Relaxed structures: I4/mmm TiGa3(112) on R3c BiAlO3(11-20)

3 cells of TiGa3(112) on 2 of BiAlO3(11-20), with [1-10] along [1-10-1]; the film is strained by +1.7% and −0.8% in the plane and +0.1% along its normal. The learned potential PET-MAD placed the film on the substrate, for up to three pairs of terminations. DFT then relaxed up to 6 Å on each side of the interface, with the rest of the substrate held and the rest of the film rigid, and the same atoms of each slab alone.

The interface (28 Al, 28 Bi, 54 Ga, 84 O and 18 Ti atoms), relaxed in r2SCAN+rVV10:
212
Lattice="5.3878 0 0 0.1457 15.1867 0 0 0 46.08" pbc="T T F"
O 2.088 2.393 7.024
O 2.161 9.986 7.024
O 1.519 5.845 7.205
O 1.592 13.439 7.205
Bi 0.89 3.89 7.814
Bi 0.962 11.484 7.814
O 3.318 0.109 7.879
O 3.391 7.702 7.879
Bi 0.171 0.002 8.262
Bi 0.243 7.596 8.262
Al 3.016 1.836 8.41
Al 3.089 9.429 8.41
Al 2.897 6.042 8.46
Al 2.97 13.635 8.46
O 2.832 4.226 8.726
O 2.904 11.819 8.726
O 4.528 1.928 9.404
O 4.601 9.522 9.404
O 4.516 6.167 9.527
O 4.589 13.76 9.527
O 1.698 6.447 9.733
O 1.771 14.04 9.733
O 1.822 1.906 9.778
O 1.895 9.5 9.778
O 0.555 4.067 10.722
O 0.628 11.661 10.722
Al 0.255 2.152 10.894
Al 0.328 9.745 10.894
Bi 2.764 3.925 11.026
Al 0.34 5.932 10.978
Bi 2.837 11.519 11.026
Al 0.413 13.526 10.978
Bi 2.682 0.223 11.163
Bi 2.755 7.816 11.163
O 0.401 0.295 11.329
O 0.474 7.888 11.329
O 1.914 5.855 12.217
O 1.987 13.449 12.217
O 4.4 2.397 12.27
O 4.472 9.991 12.27
O 1.726 2.326 12.369
O 1.799 9.92 12.369
O 4.619 5.865 12.496
O 4.691 13.458 12.496
O 3.153 0.262 13.471
O 3.225 7.855 13.471
Bi 0.063 0.044 13.685
Al 3.023 2.116 13.685
Bi 0.099 3.841 13.685
Al 3.06 5.913 13.685
Bi 0.136 7.637 13.685
Al 3.096 9.71 13.685
Bi 0.172 11.434 13.685
Al 3.133 13.506 13.685
O 3.189 4.058 13.899
O 3.262 11.652 13.899
O 4.582 2.068 14.873
O 4.655 9.661 14.873
O 1.712 6.168 14.958
O 1.785 13.762 14.958
O 4.406 6.168 15.087
O 4.479 13.762 15.087
O 1.888 2.068 15.172
O 1.961 9.661 15.172
O 0.495 4.058 16.146
O 0.568 11.652 16.146
Bi 2.757 0.044 16.36
Al 0.33 2.116 16.36
Bi 2.793 3.841 16.36
Al 0.366 5.913 16.36
Bi 2.829 7.637 16.36
Al 0.402 9.71 16.36
Bi 2.866 11.434 16.36
Al 0.439 13.506 16.36
O 0.459 0.262 16.574
O 0.532 7.855 16.574
O 1.925 5.865 17.549
O 1.997 13.458 17.549
O 4.37 2.372 17.633
O 4.442 9.965 17.633
O 1.676 2.372 17.763
O 4.619 5.865 17.847
O 1.748 9.965 17.763
O 4.691 13.458 17.847
O 3.153 0.262 18.822
O 3.225 7.855 18.822
Bi 0.063 0.044 19.036
Al 3.023 2.116 19.036
Bi 0.099 3.841 19.036
Al 3.06 5.913 19.036
Bi 0.136 7.637 19.036
Al 3.096 9.71 19.036
Bi 0.172 11.434 19.036
Al 3.133 13.506 19.036
O 3.189 4.058 19.25
O 3.262 11.652 19.25
O 4.643 9.649 20.237
O 4.552 2.063 20.261
O 1.76 6.109 20.344
O 1.801 13.743 20.316
O 4.434 6.156 20.423
O 4.485 13.761 20.447
O 1.867 2.052 20.499
O 1.949 9.66 20.503
O 0.516 4.065 21.441
O 0.554 11.66 21.458
Bi 2.678 0.178 21.571
Bi 2.763 4.01 21.607
Bi 2.772 7.763 21.662
Al 0.382 9.71 21.748
Bi 2.817 11.538 21.656
Al 0.311 2.105 21.756
Al 0.336 5.98 21.752
Al 0.381 13.545 21.791
O 0.475 0.254 21.903
O 0.566 7.862 21.879
O 1.892 13.306 22.945
O 1.844 5.726 22.954
O 1.696 2.464 23.088
O 4.489 2.52 23.112
O 1.796 10.038 23.07
O 4.496 10.047 23.079
O 4.583 5.615 23.181
O 4.58 13.176 23.274
O 3.112 0.341 23.938
O 3.216 7.782 23.975
Al 3.098 2.113 24.18
Al 3.142 5.983 24.218
Al 3.101 13.786 24.156
Bi 0.339 4.034 24.253
Al 3.089 9.588 24.265
Bi 0.172 11.527 24.397
O 2.983 4.062 24.645
O 3.475 11.308 25.055
Bi 0.352 7.885 25.244
Bi 0.257 0.056 25.362
O 2.076 9.262 25.741
O 2.209 13.833 25.693
O 3.444 2.152 25.96
O 3.503 5.901 26.028
Ti 3.282 4.002 26.544
Ga 3.323 11.487 27.04
Ga 0.576 3.996 27.52
Ga 4.684 9.266 27.542
Ga 4.771 13.774 27.479
Ti 1.992 9.093 27.595
Ti 2.16 13.994 27.592
Ga 3.454 1.243 27.692
Ga 3.409 6.811 27.707
Ga 0.792 11.569 27.744
Ga 0.772 1.336 27.769
Ga 0.772 6.666 27.756
Ga 2.149 2.777 29.614
Ti 4.793 2.591 29.778
Ga 3.448 5.127 29.784
Ga 0.689 0.013 29.941
Ti 4.718 7.678 29.87
Ga 3.426 10.229 29.929
Ga 0.672 10.255 29.933
Ga 2.171 12.661 29.915
Ti 4.857 12.733 29.949
Ga 3.416 0.012 30.028
Ga 0.683 5.125 29.968
Ga 2.016 7.778 29.99
Ti 2.041 1.258 32.089
Ga 4.742 1.282 32.141
Ga 3.387 3.751 32.126
Ti 2.044 6.261 32.14
Ga 4.723 6.265 32.145
Ga 0.712 3.722 32.163
Ga 0.724 8.805 32.18
Ga 3.434 8.827 32.168
Ti 2.101 11.348 32.203
Ga 4.802 11.361 32.204
Ga 0.799 13.885 32.194
Ga 3.489 13.856 32.21
Ga 0.681 2.367 34.42
Ga 3.378 2.362 34.422
Ga 2.05 4.899 34.423
Ti 4.745 4.896 34.42
Ga 0.73 7.429 34.42
Ga 3.427 7.424 34.422
Ga 2.099 9.961 34.423
Ti 4.793 9.958 34.42
Ga 0.779 12.491 34.42
Ga 3.475 12.486 34.422
Ga 2.147 15.023 34.423
Ti 4.842 15.02 34.42
Ga 4.737 3.544 36.622
Ga 4.786 8.606 36.622
Ga 4.835 13.668 36.622
Ga 0.673 0.971 36.679
Ga 3.365 0.976 36.673
Ga 0.722 6.033 36.679
Ga 3.414 6.038 36.673
Ga 0.77 11.095 36.679
Ga 3.462 11.1 36.673
Ti 2.041 3.479 36.761
Ti 2.09 8.541 36.761
Ti 2.138 13.603 36.761
Ti 4.711 2.168 38.786
Ti 4.759 7.23 38.786
Ti 4.808 12.292 38.786
Ga 0.628 4.611 38.949
Ga 3.477 4.626 38.945
Ga 0.677 9.674 38.949
Ga 3.525 9.688 38.945
Ga 0.725 14.736 38.949
Ga 3.574 14.751 38.945
Ga 2.013 1.853 39.057
Ga 2.062 6.915 39.057
Ga 2.11 11.977 39.057

The strained slab of I4/mmm TiGa3(112) alone (54 Ga and 18 Ti atoms), relaxed in r2SCAN+rVV10:
72
Lattice="5.3878 0 0 0.1457 15.1867 0 0 0 25.6" pbc="T T F"
Ga 4.923 4.204 6.976
Ga 4.972 9.273 6.979
Ga 5.021 14.338 6.98
Ga 0.911 1.479 7.137
Ga 3.473 1.466 7.131
Ga 0.959 6.537 7.139
Ga 3.521 6.524 7.133
Ga 1.009 11.601 7.138
Ga 3.569 11.589 7.131
Ti 2.225 3.972 7.288
Ti 2.274 9.034 7.29
Ti 2.323 14.097 7.29
Ti 4.886 2.612 9.309
Ti 4.935 7.675 9.305
Ti 4.983 12.738 9.305
Ga 0.828 0.056 9.414
Ga 3.513 0.059 9.421
Ga 0.875 5.117 9.413
Ga 3.562 5.119 9.42
Ga 0.925 10.18 9.414
Ga 3.61 10.182 9.421
Ga 2.193 2.535 9.453
Ga 2.241 7.596 9.453
Ga 2.29 12.66 9.454
Ti 2.177 1.207 11.704
Ga 4.872 1.222 11.652
Ga 0.854 3.739 11.673
Ga 3.548 3.74 11.671
Ti 2.225 6.269 11.704
Ga 4.92 6.285 11.651
Ga 0.903 8.8 11.672
Ga 3.597 8.802 11.671
Ti 2.274 11.331 11.704
Ga 4.969 11.347 11.651
Ga 0.952 13.863 11.672
Ga 3.646 13.864 11.671
Ga 0.84 2.356 13.932
Ga 3.536 2.351 13.934
Ga 2.208 4.888 13.935
Ti 4.903 4.885 13.932
Ga 0.888 7.418 13.932
Ga 3.585 7.413 13.934
Ti 4.951 9.947 13.932
Ga 2.257 9.95 13.935
Ga 0.937 12.48 13.932
Ga 3.633 12.476 13.934
Ga 2.305 15.012 13.935
Ti 5 15.009 13.932
Ga 4.896 3.533 16.134
Ga 4.944 8.595 16.134
Ga 4.993 13.657 16.134
Ga 0.831 0.96 16.191
Ga 3.523 0.965 16.185
Ga 0.88 6.022 16.191
Ga 3.572 6.027 16.185
Ga 0.928 11.084 16.191
Ga 3.621 11.089 16.185
Ti 2.199 3.468 16.273
Ti 2.248 8.53 16.273
Ti 2.296 13.592 16.273
Ti 4.869 2.157 18.298
Ti 4.917 7.219 18.298
Ti 4.966 12.281 18.298
Ga 0.786 4.6 18.461
Ga 3.635 4.615 18.457
Ga 0.835 9.662 18.461
Ga 3.683 9.677 18.457
Ga 0.884 14.725 18.461
Ga 3.732 14.74 18.457
Ga 2.171 1.842 18.57
Ga 2.22 6.904 18.57
Ga 2.268 11.966 18.57

The interface (28 Al, 28 Bi, 54 Ga, 84 O and 18 Ti atoms), relaxed in r2SCAN+rVV10:
212
Lattice="5.3878 0 0 0.1457 15.1867 0 0 0 46.08" pbc="T T F"
O 4.176 2.322 7.027
O 4.249 9.915 7.027
O 4.414 5.783 7.191
O 4.487 13.376 7.191
Bi 5.238 3.905 7.924
Bi 5.311 11.498 7.924
Bi 5.234 0.099 8.102
O 3.051 0.223 8.09
Bi 5.307 7.692 8.102
O 3.124 7.817 8.09
Al 3.121 2.039 8.49
Al 3.126 5.962 8.529
Al 3.193 9.633 8.49
Al 3.198 13.555 8.529
O 3.176 4.07 8.635
O 3.248 11.663 8.635
O 1.668 6.189 9.547
O 1.741 13.783 9.547
O 4.565 1.868 9.569
O 4.638 9.461 9.569
O 1.837 2.037 9.744
O 1.91 9.63 9.744
O 4.433 6.305 9.754
O 4.505 13.898 9.754
O 0.485 4.061 10.756
O 0.558 11.654 10.756
Al 0.309 2.127 10.965
Al 0.368 5.93 10.97
Al 0.382 9.721 10.965
Al 0.441 13.523 10.97
Bi 2.72 0.138 11.058
Bi 2.724 3.9 11.054
Bi 2.792 7.731 11.058
Bi 2.797 11.493 11.054
O 0.496 0.266 11.302
O 0.569 7.859 11.302
O 1.932 5.84 12.177
O 2.004 13.433 12.177
O 4.388 2.368 12.289
O 4.461 9.962 12.289
O 1.702 2.361 12.374
O 1.775 9.954 12.374
O 4.619 5.865 12.484
O 4.691 13.458 12.484
O 3.153 0.262 13.459
O 3.225 7.855 13.459
Bi 0.063 0.044 13.673
Al 3.023 2.116 13.673
Bi 0.099 3.841 13.673
Al 3.06 5.913 13.673
Bi 0.136 7.637 13.673
Al 3.096 9.71 13.673
Bi 0.172 11.434 13.673
Al 3.133 13.506 13.673
O 3.189 4.058 13.886
O 3.262 11.652 13.886
O 4.582 2.068 14.861
O 1.712 6.168 14.946
O 4.655 9.661 14.861
O 1.785 13.762 14.946
O 4.406 6.168 15.075
O 4.479 13.762 15.075
O 1.888 2.068 15.16
O 1.961 9.661 15.16
O 0.495 4.058 16.134
O 0.568 11.652 16.134
Bi 2.757 0.044 16.348
Al 0.33 2.116 16.348
Bi 2.793 3.841 16.348
Al 0.366 5.913 16.348
Bi 2.829 7.637 16.348
Al 0.402 9.71 16.348
Bi 2.866 11.434 16.348
Al 0.439 13.506 16.348
O 0.459 0.262 16.562
O 0.532 7.855 16.562
O 1.925 5.865 17.537
O 1.997 13.458 17.537
O 4.37 2.372 17.621
O 4.442 9.965 17.621
O 1.676 2.372 17.751
O 4.619 5.865 17.835
O 1.748 9.965 17.751
O 4.691 13.458 17.835
O 3.153 0.262 18.81
O 3.225 7.855 18.81
Bi 0.063 0.044 19.024
Al 3.023 2.116 19.024
Bi 0.099 3.841 19.024
Al 3.06 5.913 19.024
Bi 0.136 7.637 19.024
Al 3.096 9.71 19.024
Bi 0.172 11.434 19.024
Al 3.133 13.506 19.024
O 3.189 4.058 19.238
O 3.262 11.652 19.238
O 4.578 2.036 20.204
O 4.646 9.652 20.235
O 1.726 6.166 20.299
O 4.41 6.192 20.434
O 1.878 13.636 20.403
O 4.552 13.724 20.37
O 1.881 2.063 20.49
O 1.97 9.66 20.559
O 0.477 4.075 21.359
O 0.554 11.621 21.494
Bi 2.724 0.208 21.574
Bi 2.737 3.979 21.631
Bi 2.765 7.71 21.619
Bi 2.839 11.608 21.622
Al 0.302 2.117 21.72
O 0.507 0.251 21.842
Al 0.323 5.956 21.762
Al 0.354 9.713 21.771
Al 0.37 13.558 21.764
O 0.565 7.876 21.932
O 1.861 5.735 22.877
O 4.391 2.443 23.01
O 1.621 2.548 23.042
O 4.503 10.081 23.139
O 1.758 13.216 23.09
O 4.476 13.21 23.114
O 4.598 5.6 23.2
O 1.795 10.158 23.297
O 2.911 0.316 23.768
O 3.214 7.745 24.022
Al 2.965 2.127 24.157
Al 3.058 5.886 24.206
Al 3.205 9.476 24.2
Bi 0.46 11.755 24.264
Al 3.175 13.77 24.281
Bi 5.425 3.921 24.389
O 3.268 4.017 24.675
Bi 0.376 0.335 25.249
Bi 0.385 7.561 25.333
O 2.595 12.29 25.295
O 2.171 6.204 25.75
O 4.175 14.215 25.719
O 2.366 1.764 25.79
O 3.389 9.904 25.921
Ti 2.682 11.461 26.93
Ga 4.882 1.723 27.535
Ga 4.818 6.226 27.513
Ti 2.193 1.504 27.568
Ti 2.18 6.366 27.606
Ga 3.634 8.813 27.622
Ga 3.772 14.081 27.556
Ga 3.474 3.941 27.715
Ga 0.939 9.033 27.672
Ga 5.331 11.759 27.656
Ga 1.19 14.117 27.666
Ga 0.878 3.966 27.797
Ga 2.322 10.178 29.715
Ti 4.859 0.01 29.791
Ti 4.974 10.102 29.828
Ga 2.168 0.08 29.893
Ga 0.854 7.597 29.874
Ga 3.669 12.624 29.864
Ga 0.765 2.553 29.951
Ga 3.5 2.566 29.969
Ga 2.195 5.062 29.984
Ti 4.88 5.087 29.96
Ga 3.583 7.551 30.007
Ga 0.958 12.633 29.971
Ti 2.255 8.756 32.13
Ga 3.624 11.252 32.138
Ti 2.3 13.788 32.113
Ga 0.842 1.124 32.156
Ga 3.531 1.142 32.171
Ti 2.185 3.675 32.222
Ga 4.88 3.679 32.2
Ga 0.866 6.226 32.169
Ga 3.566 6.205 32.213
Ga 4.956 8.771 32.151
Ga 0.934 11.242 32.163
Ga 4.987 13.829 32.152
Ga 2.184 2.292 34.424
Ti 4.878 2.288 34.422
Ga 0.864 4.822 34.422
Ga 3.56 4.817 34.424
Ga 2.232 7.354 34.424
Ti 4.927 7.351 34.422
Ga 0.912 9.884 34.422
Ga 3.609 9.879 34.424
Ga 2.281 12.416 34.424
Ti 4.976 12.413 34.422
Ga 0.961 14.946 34.422
Ga 3.657 14.942 34.424
Ga 4.871 0.937 36.623
Ga 4.92 5.999 36.623
Ga 4.968 11.061 36.623
Ga 0.855 3.426 36.68
Ga 3.547 3.431 36.674
Ga 0.904 8.488 36.68
Ga 3.596 8.493 36.674
Ga 0.953 13.55 36.68
Ga 3.645 13.555 36.674
Ti 2.175 0.872 36.763
Ti 2.223 5.934 36.763
Ti 2.272 10.996 36.763
Ti 4.893 4.623 38.788
Ti 4.941 9.685 38.788
Ti 4.99 14.747 38.788
Ga 3.61 2.019 38.947
Ga 3.659 7.081 38.947
Ga 3.707 12.143 38.947
Ga 0.762 2.004 38.95
Ga 0.811 7.066 38.95
Ga 0.859 12.129 38.95
Ga 2.195 4.308 39.059
Ga 2.244 9.37 39.059
Ga 2.292 14.432 39.059

The interface (28 Al, 28 Bi, 54 Ga, 84 O and 18 Ti atoms), relaxed in r2SCAN+rVV10:
212
Lattice="5.3878 0 0 0.1457 15.1867 0 0 0 44.8" pbc="T T F"
O 4.513 5.861 6.5
O 4.586 13.454 6.5
O 1.227 2.212 6.655
O 1.3 9.806 6.655
Bi 5.332 0.047 7.402
O 3.182 0.384 7.372
Bi 5.405 7.64 7.402
O 3.254 7.977 7.372
Bi 0.197 3.829 7.62
Bi 0.27 11.422 7.62
Al 2.711 2.104 7.694
O 3.005 3.985 7.715
Al 3.206 5.832 7.741
Al 2.784 9.697 7.694
O 3.078 11.578 7.715
Al 3.279 13.426 7.741
O 4.566 2.132 8.735
O 4.638 9.725 8.735
O 1.723 6.189 8.78
O 1.796 13.782 8.78
O 4.385 6.183 9.098
O 4.458 13.777 9.098
O 1.884 2.035 9.281
O 1.957 9.628 9.281
O 0.515 4.073 10.048
O 0.588 11.667 10.048
Bi 2.764 0.033 10.294
Al 0.294 2.102 10.285
Al 0.363 5.932 10.296
Bi 2.837 7.627 10.294
Al 0.367 9.695 10.285
Al 0.436 13.525 10.296
Bi 2.787 3.825 10.365
Bi 2.86 11.419 10.365
O 0.445 0.254 10.544
O 0.518 7.848 10.544
O 1.926 5.852 11.475
O 1.999 13.445 11.475
O 4.35 2.374 11.564
O 4.423 9.967 11.564
O 1.647 2.416 11.762
O 4.619 5.865 11.8
O 1.72 10.009 11.762
O 4.691 13.458 11.8
O 3.153 0.262 12.775
O 3.225 7.855 12.775
Bi 0.063 0.044 12.989
Al 3.023 2.116 12.989
Bi 0.099 3.841 12.989
Al 3.06 5.913 12.989
Bi 0.136 7.637 12.989
Al 3.096 9.71 12.989
Bi 0.172 11.434 12.989
Al 3.133 13.506 12.989
O 3.189 4.058 13.203
O 3.262 11.652 13.203
O 4.582 2.068 14.178
O 4.655 9.661 14.178
O 1.712 6.168 14.262
O 1.785 13.762 14.262
O 4.406 6.168 14.392
O 4.479 13.762 14.392
O 1.888 2.068 14.476
O 1.961 9.661 14.476
O 0.495 4.058 15.451
O 0.568 11.652 15.451
Bi 2.757 0.044 15.665
Al 0.33 2.116 15.665
Bi 2.793 3.841 15.665
Al 0.366 5.913 15.665
Bi 2.829 7.637 15.665
Al 0.402 9.71 15.665
Bi 2.866 11.434 15.665
Al 0.439 13.506 15.665
O 0.459 0.262 15.879
O 0.532 7.855 15.879
O 4.37 2.372 16.938
O 1.925 5.865 16.853
O 4.442 9.965 16.938
O 1.997 13.458 16.853
O 1.676 2.372 17.067
O 1.748 9.965 17.067
O 4.619 5.865 17.152
O 4.691 13.458 17.152
O 3.153 0.262 18.127
O 3.225 7.855 18.127
Bi 0.063 0.044 18.34
Al 3.023 2.116 18.34
Bi 0.099 3.841 18.34
Al 3.06 5.913 18.34
Bi 0.136 7.637 18.34
Al 3.096 9.71 18.34
Bi 0.172 11.434 18.34
Al 3.133 13.506 18.34
O 3.189 4.058 18.554
O 3.262 11.652 18.554
O 4.682 9.646 19.478
O 4.549 2.054 19.587
O 1.788 6.075 19.66
O 4.445 6.124 19.674
O 1.749 13.833 19.674
O 1.986 9.625 19.785
O 4.495 13.827 19.814
O 1.866 2.045 19.887
O 0.504 4.074 20.704
O 0.528 11.6 20.799
Bi 2.788 4.049 20.918
Bi 2.724 7.819 20.924
Bi 2.759 0.117 20.995
Al 0.307 5.944 21.039
Al 0.289 2.282 21.058
O 0.547 7.791 21.062
Al 0.301 9.648 21.074
Bi 2.83 11.317 21.116
Al 0.429 13.386 21.084
O 0.409 0.508 21.522
O 4.252 9.687 22.119
O 1.767 5.624 22.316
O 1.699 9.772 22.271
O 1.924 13.617 22.278
O 4.52 5.731 22.418
O 4.438 2.785 22.477
O 4.703 13.508 22.581
O 1.752 2.701 22.669
O 3.296 0.514 23.352
Al 3.114 6.078 23.371
Al 3.09 9.649 23.456
Al 3.185 13.201 23.483
Bi 5.386 0.088 23.617
O 2.74 7.774 23.56
O 2.986 11.487 23.585
Al 3.165 2.233 23.8
Bi 0.361 3.988 23.811
Bi 0.496 7.957 24.476
O 3.252 4.864 24.624
O 4.697 2.235 24.925
Bi 0.591 11.088 24.971
O 3.618 9.483 25.14
O 3.345 13.819 25.128
O 2.163 2.678 25.313
Ti 3.047 4.246 26.364
Ga 4.67 1.697 26.81
Ga 2.006 1.584 26.907
Ga 2.041 6.794 26.923
Ti 3.55 9.306 26.909
Ti 3.409 14.23 26.852
Ga 4.626 6.851 27.01
Ga 0.433 4.614 27.069
Ga 0.841 9.15 27.081
Ga 0.71 14.564 27.077
Ga 2.114 11.772 27.203
Ga 4.691 11.818 27.299
Ga 3.3 2.866 29.004
Ti 0.62 2.79 29.111
Ga 4.653 0.285 29.326
Ga 2.014 5.337 29.255
Ti 0.683 7.829 29.306
Ga 3.376 7.859 29.293
Ti 0.742 12.925 29.276
Ga 1.956 0.263 29.351
Ga 4.697 5.329 29.36
Ga 2.078 10.391 29.365
Ga 4.779 10.36 29.383
Ga 3.428 13.015 29.386
Ti 3.314 1.425 31.471
Ga 0.618 1.478 31.531
Ga 1.993 3.916 31.492
Ga 4.664 3.905 31.523
Ga 0.716 11.517 31.547
Ga 0.678 6.443 31.562
Ti 3.369 6.441 31.551
Ga 2.043 8.963 31.569
Ga 4.731 8.964 31.573
Ti 3.411 11.524 31.586
Ga 2.065 14.06 31.577
Ga 4.798 14.065 31.561
Ti 0.602 0.009 33.803
Ga 3.295 0.012 33.805
Ga 1.975 2.542 33.803
Ga 4.672 2.538 33.805
Ti 0.651 5.071 33.803
Ga 3.344 5.074 33.805
Ga 2.024 7.604 33.803
Ga 4.72 7.6 33.805
Ti 0.699 10.133 33.803
Ga 3.392 10.137 33.805
Ga 2.072 12.667 33.803
Ga 4.769 12.662 33.805
Ga 0.643 3.719 36.004
Ga 0.692 8.781 36.004
Ga 0.741 13.844 36.004
Ga 1.967 1.146 36.061
Ga 4.659 1.151 36.055
Ti 3.335 3.654 36.143
Ga 2.016 6.209 36.061
Ga 4.708 6.213 36.055
Ti 3.384 8.717 36.143
Ga 2.064 11.271 36.061
Ga 4.756 11.276 36.055
Ti 3.432 13.779 36.143
Ti 0.617 2.343 38.168
Ti 0.665 7.405 38.168
Ti 0.714 12.468 38.168
Ga 1.922 4.787 38.331
Ga 4.771 4.802 38.328
Ga 1.971 9.849 38.331
Ga 4.819 9.864 38.328
Ga 2.019 14.911 38.331
Ga 4.868 14.926 38.328
Ga 3.307 2.028 38.44
Ga 3.356 7.09 38.44
Ga 3.404 12.153 38.44
